Relaxed structures: Pnma CaSnO3(001) on Fd-3m Si(100)

2 cells of CaSnO3(001) on 6 of Si(100), with [010] along [011]; the film is strained by +1.4% and −2.6% in the plane and +0.5% along its normal. The learned potential PET-MAD placed the film on the substrate, for up to three pairs of terminations. DFT then relaxed up to 6 Å on each side of the interface, with the rest of the substrate held and the rest of the film rigid, and the same atoms of each slab alone.

The interface (28 Ca, 12 H, 84 O, 102 Si and 28 Sn atoms), relaxed in r2SCAN+rVV10:
254
Lattice="7.6806 0 0 0 11.5209 0 0 0 57.6" pbc="T T F"
H 1.923 1.66 7.271
H 5.763 1.66 7.271
H 1.923 5.5 7.271
H 5.763 5.5 7.271
H 1.923 9.34 7.271
H 5.763 9.34 7.271
H 1.915 3.691 8.421
H 5.755 3.691 8.421
H 1.915 7.531 8.421
H 5.755 7.531 8.421
H 1.915 11.371 8.421
H 5.755 11.371 8.421
Si 1.92 2.223 8.645
Si 5.76 2.223 8.645
Si 1.92 6.063 8.645
Si 5.76 6.063 8.645
Si 1.92 9.904 8.645
Si 5.76 9.904 8.645
Si 3.839 1.896 9.936
Si 7.679 1.896 9.936
Si 3.839 5.736 9.936
Si 7.679 5.736 9.936
Si 3.839 9.576 9.936
Si 7.679 9.576 9.936
Si 0 3.818 11.292
Si 3.841 3.818 11.292
Si 0 7.658 11.292
Si 3.841 7.658 11.292
Si 0 11.498 11.292
Si 3.841 11.498 11.292
Si 1.92 0.002 12.648
Si 5.76 0.002 12.648
Si 1.92 3.842 12.648
Si 5.76 3.842 12.648
Si 1.92 7.683 12.648
Si 5.76 7.683 12.648
Si 1.92 1.92 14.003
Si 5.76 1.92 14.003
Si 1.92 5.76 14.003
Si 5.76 5.76 14.003
Si 1.92 9.601 14.003
Si 5.76 9.601 14.003
Si 0 1.92 15.361
Si 3.84 1.92 15.361
Si 0 5.76 15.361
Si 3.84 5.76 15.361
Si 0 9.601 15.361
Si 3.84 9.601 15.361
Si 0 0 16.718
Si 3.84 0 16.718
Si 0 3.84 16.718
Si 3.84 3.84 16.718
Si 0 7.681 16.718
Si 3.84 7.681 16.718
Si 1.92 0 18.076
Si 5.76 0 18.076
Si 1.92 3.84 18.076
Si 5.76 3.84 18.076
Si 1.92 7.681 18.076
Si 5.76 7.681 18.076
Si 1.92 1.92 19.434
Si 5.76 1.92 19.434
Si 1.92 5.76 19.434
Si 5.76 5.76 19.434
Si 1.92 9.601 19.434
Si 5.76 9.601 19.434
Si 0 1.92 20.792
Si 3.84 1.92 20.792
Si 0 5.76 20.792
Si 3.84 5.76 20.792
Si 0 9.601 20.792
Si 3.84 9.601 20.792
Si 0 0 22.149
Si 3.84 0 22.149
Si 0 3.84 22.149
Si 3.84 3.84 22.149
Si 0 7.681 22.149
Si 3.84 7.681 22.149
Si 1.92 0 23.507
Si 5.76 0 23.507
Si 1.92 3.84 23.507
Si 5.76 3.84 23.507
Si 1.92 7.681 23.507
Si 5.76 7.681 23.507
Si 1.92 1.92 24.865
Si 5.76 1.92 24.865
Si 1.92 5.76 24.865
Si 5.76 5.76 24.865
Si 1.92 9.601 24.865
Si 5.76 9.601 24.865
Si 3.84 1.9 26.161
Si 3.84 5.777 26.178
Si 3.84 9.613 26.186
Si 0 1.915 26.277
Si 0 5.776 26.283
Si 0 9.613 26.278
Si 3.839 0.01 27.53
Si 3.84 3.825 27.452
Si 3.84 7.697 27.516
Si 7.679 3.84 27.653
Si 7.68 7.715 27.69
Si 7.68 11.517 27.699
Si 2.001 3.844 28.908
Si 5.677 3.843 28.908
Si 1.999 0.022 28.995
Si 5.679 0.022 28.995
Si 1.998 7.731 28.981
Si 5.681 7.731 28.981
Si 2.624 5.772 30.088
Si 5.053 5.772 30.088
Si 2.635 1.953 30.157
Si 5.042 1.953 30.157
Si 2.627 9.626 30.25
Si 5.051 9.626 30.25
O 2.065 5.667 31.665
O 5.611 5.667 31.666
O 2.213 1.946 31.79
O 5.462 1.945 31.79
O 7.678 3.598 32.232
O 7.678 8.878 32.327
Ca 7.677 6.585 32.754
Sn 1.9 9.468 32.836
Sn 5.775 9.467 32.836
Ca 3.838 0.592 32.928
Ca 7.677 1.265 32.907
Sn 1.883 3.798 32.873
Sn 5.791 3.798 32.873
Ca 3.838 6.344 33.015
O 3.837 4.02 33.38
O 3.837 9.824 33.544
O 1.495 11.239 33.838
O 6.18 11.239 33.839
O 1.451 5.383 34.139
O 6.222 5.382 34.139
O 1.494 2.526 34.507
O 6.18 2.525 34.507
O 1.603 8.287 34.527
O 6.071 8.285 34.525
O 3.837 1.119 35.075
O 3.837 6.778 35.162
Ca 7.677 4.031 35.603
Ca 7.676 9.732 35.56
Sn 1.906 0.84 35.651
Sn 5.768 0.84 35.652
Ca 3.837 3.439 35.732
Sn 1.893 6.599 35.714
Sn 5.78 6.598 35.715
Ca 3.837 9.135 35.728
O 7.677 0.545 36.232
O 7.677 6.384 36.333
O 2.323 10.634 36.716
O 5.351 10.632 36.715
O 2.338 4.876 36.779
O 5.336 4.875 36.779
O 2.332 2.011 37.337
O 5.34 2.011 37.335
O 2.332 7.771 37.337
O 5.34 7.772 37.335
O 7.677 3.491 37.831
O 7.677 9.252 37.831
Ca 3.835 0.532 38.356
Sn 1.916 3.73 38.431
Sn 5.757 3.729 38.432
Ca 3.835 6.292 38.356
Sn 1.916 9.49 38.431
Sn 5.757 9.489 38.432
Ca 0.002 1.166 38.508
Ca 0.002 6.926 38.508
O 3.836 3.967 39.03
O 3.836 9.728 39.03
O 1.5 5.447 39.529
O 6.172 5.448 39.527
O 1.5 11.207 39.529
O 6.172 11.208 39.527
O 1.504 2.567 40.105
O 6.174 2.566 40.104
O 1.504 8.328 40.105
O 6.174 8.327 40.104
O 3.836 1.084 40.6
O 3.836 6.844 40.6
Ca 0.002 4.047 41.124
Ca 0.002 9.808 41.124
Sn 1.917 0.849 41.202
Sn 5.756 0.849 41.2
Sn 1.917 6.61 41.202
Sn 5.756 6.609 41.2
Ca 3.835 3.413 41.275
Ca 3.835 9.173 41.275
O 7.677 0.614 41.8
O 7.677 6.374 41.8
O 2.332 4.89 42.295
O 5.343 4.889 42.295
O 5.343 10.65 42.295
O 2.332 10.65 42.295
O 2.332 2.011 42.874
O 5.34 2.011 42.871
O 2.332 7.771 42.874
O 5.34 7.772 42.871
O 7.677 3.491 43.368
O 7.677 9.252 43.368
Ca 3.835 0.532 43.893
Ca 3.835 6.292 43.893
Ca 0.002 1.166 44.045
Sn 1.916 3.73 43.968
Sn 5.757 3.729 43.969
Ca 0.002 6.926 44.045
Sn 1.916 9.49 43.968
Sn 5.757 9.489 43.969
O 3.836 3.967 44.567
O 3.836 9.728 44.567
O 1.5 5.447 45.066
O 6.172 5.448 45.064
O 1.5 11.207 45.066
O 6.172 11.208 45.064
O 1.489 2.529 45.624
O 6.185 2.529 45.624
O 1.489 8.29 45.624
O 6.185 8.29 45.624
O 3.837 1.071 46.156
O 3.837 6.832 46.156
Ca 3.838 3.355 46.745
Ca 7.677 4.002 46.671
Ca 3.838 9.115 46.745
Ca 7.677 9.762 46.671
Sn 1.918 0.835 46.765
Sn 5.758 0.835 46.763
Sn 1.918 6.595 46.765
Sn 5.758 6.596 46.763
O 7.678 0.555 47.39
O 7.678 6.315 47.39
O 2.256 4.758 47.642
O 5.418 4.759 47.643
O 2.256 10.519 47.642
O 5.418 10.52 47.643
O 2.269 2.055 48.433
O 5.404 2.058 48.429
O 2.269 7.815 48.433
O 5.404 7.819 48.429
O 7.678 3.345 49.427
Sn 2.006 3.9 49.443
Sn 5.671 3.9 49.444
O 7.678 9.106 49.427
Sn 2.006 9.66 49.443
Sn 5.671 9.66 49.444
Ca 0.001 0.981 49.645
Ca 0.001 6.742 49.645
Ca 3.84 1.018 49.913
Ca 3.84 6.778 49.913
O 3.839 3.363 50.236
O 3.839 9.123 50.236
O 1.858 5.623 50.37
O 5.822 5.626 50.369
O 1.858 11.383 50.37
O 5.822 11.386 50.369

The strained slab of Pnma CaSnO3(001) alone (28 Ca, 84 O and 28 Sn atoms), relaxed in r2SCAN+rVV10:
140
Lattice="7.6806 0 0 0 11.5209 0 0 0 32" pbc="T T F"
O 1.976 1.863 6.841
O 5.691 1.864 6.84
O 1.976 7.623 6.841
O 5.691 7.624 6.84
O 7.674 4.108 6.985
O 7.674 9.868 6.985
Ca 7.674 0.708 7.296
Ca 7.674 6.469 7.296
Ca 3.835 0.738 7.551
Ca 3.835 6.498 7.551
Sn 1.828 3.581 7.765
Sn 5.84 3.581 7.765
O 3.834 4.129 7.784
Sn 1.828 9.341 7.765
Sn 5.84 9.341 7.765
O 3.834 9.89 7.784
O 1.564 5.421 8.774
O 6.102 5.421 8.774
O 1.564 11.181 8.774
O 6.102 11.182 8.774
O 1.568 2.717 9.56
O 6.1 2.716 9.559
O 1.568 8.477 9.56
O 6.1 8.476 9.559
O 3.833 1.168 9.812
O 3.833 6.929 9.812
Sn 1.915 0.885 10.439
Sn 5.752 0.885 10.44
Sn 1.915 6.646 10.439
Sn 5.752 6.645 10.44
Ca 3.834 3.473 10.542
Ca 7.673 4.132 10.45
Ca 3.834 9.234 10.542
Ca 7.673 9.893 10.45
O 7.674 0.642 11.041
O 7.674 6.402 11.041
O 2.342 4.951 11.574
O 5.325 4.95 11.573
O 2.342 10.712 11.574
O 5.325 10.71 11.573
O 2.329 2.033 12.137
O 5.336 2.034 12.135
O 2.329 7.794 12.137
O 5.336 7.794 12.135
O 7.674 3.514 12.631
O 7.674 9.274 12.631
Ca 3.832 0.554 13.156
Sn 1.913 3.752 13.232
Sn 5.754 3.751 13.233
Ca 3.832 6.315 13.156
Sn 1.913 9.513 13.232
Sn 5.754 9.512 13.233
Ca 7.679 1.188 13.309
Ca 7.679 6.949 13.309
O 3.833 3.99 13.83
O 3.833 9.75 13.83
O 1.496 5.47 14.33
O 6.169 5.47 14.328
O 1.496 11.23 14.33
O 6.169 11.231 14.328
O 1.501 2.59 14.905
O 6.17 2.589 14.904
O 6.17 8.349 14.904
O 1.501 8.35 14.905
O 3.833 1.106 15.401
O 3.833 6.867 15.401
Ca 7.679 4.07 15.924
Ca 7.679 9.83 15.924
Sn 1.914 0.872 16.002
Sn 5.753 0.872 16
Sn 1.914 6.632 16.002
Sn 5.753 6.632 16
Ca 3.832 3.435 16.075
Ca 3.832 9.196 16.075
O 7.674 0.636 16.6
O 7.674 6.397 16.6
O 2.329 4.912 17.095
O 5.34 4.912 17.096
O 2.329 10.673 17.095
O 5.34 10.672 17.096
O 2.329 2.033 17.674
O 5.336 2.034 17.672
O 2.329 7.794 17.674
O 5.336 7.794 17.672
O 7.674 3.514 18.168
O 7.674 9.274 18.168
Ca 3.832 0.554 18.693
Ca 3.832 6.315 18.693
Ca 7.679 1.188 18.846
Sn 1.913 3.752 18.769
Sn 5.754 3.751 18.77
Ca 7.679 6.949 18.846
Sn 1.913 9.513 18.769
Sn 5.754 9.512 18.77
O 3.833 3.99 19.367
O 3.833 9.75 19.367
O 1.496 5.47 19.866
O 6.169 5.47 19.864
O 1.496 11.23 19.866
O 6.169 11.231 19.864
O 1.486 2.552 20.425
O 6.181 2.552 20.424
O 1.486 8.312 20.425
O 6.181 8.312 20.424
O 3.834 1.094 20.957
O 3.834 6.854 20.957
Ca 3.834 3.377 21.545
Ca 7.674 4.024 21.471
Ca 3.834 9.138 21.545
Ca 7.674 9.785 21.471
Sn 1.914 0.857 21.565
Sn 5.754 0.858 21.563
Sn 1.914 6.618 21.565
Sn 5.754 6.618 21.563
O 7.674 0.577 22.19
O 7.674 6.338 22.19
O 2.252 4.781 22.443
O 5.415 4.782 22.443
O 2.252 10.541 22.443
O 5.415 10.542 22.443
O 2.266 2.077 23.233
O 5.4 2.081 23.23
O 2.266 7.838 23.233
O 5.4 7.841 23.23
O 7.674 3.368 24.228
Sn 2.003 3.922 24.244
Sn 5.667 3.922 24.245
O 7.674 9.128 24.228
Sn 2.003 9.683 24.244
Sn 5.667 9.683 24.245
Ca 7.678 1.004 24.445
Ca 7.678 6.764 24.445
Ca 3.837 1.04 24.713
Ca 3.837 6.801 24.713
O 3.835 3.385 25.037
O 3.835 9.146 25.037
O 1.855 5.645 25.17
O 5.819 5.648 25.169
O 1.855 11.406 25.17
O 5.819 11.408 25.169
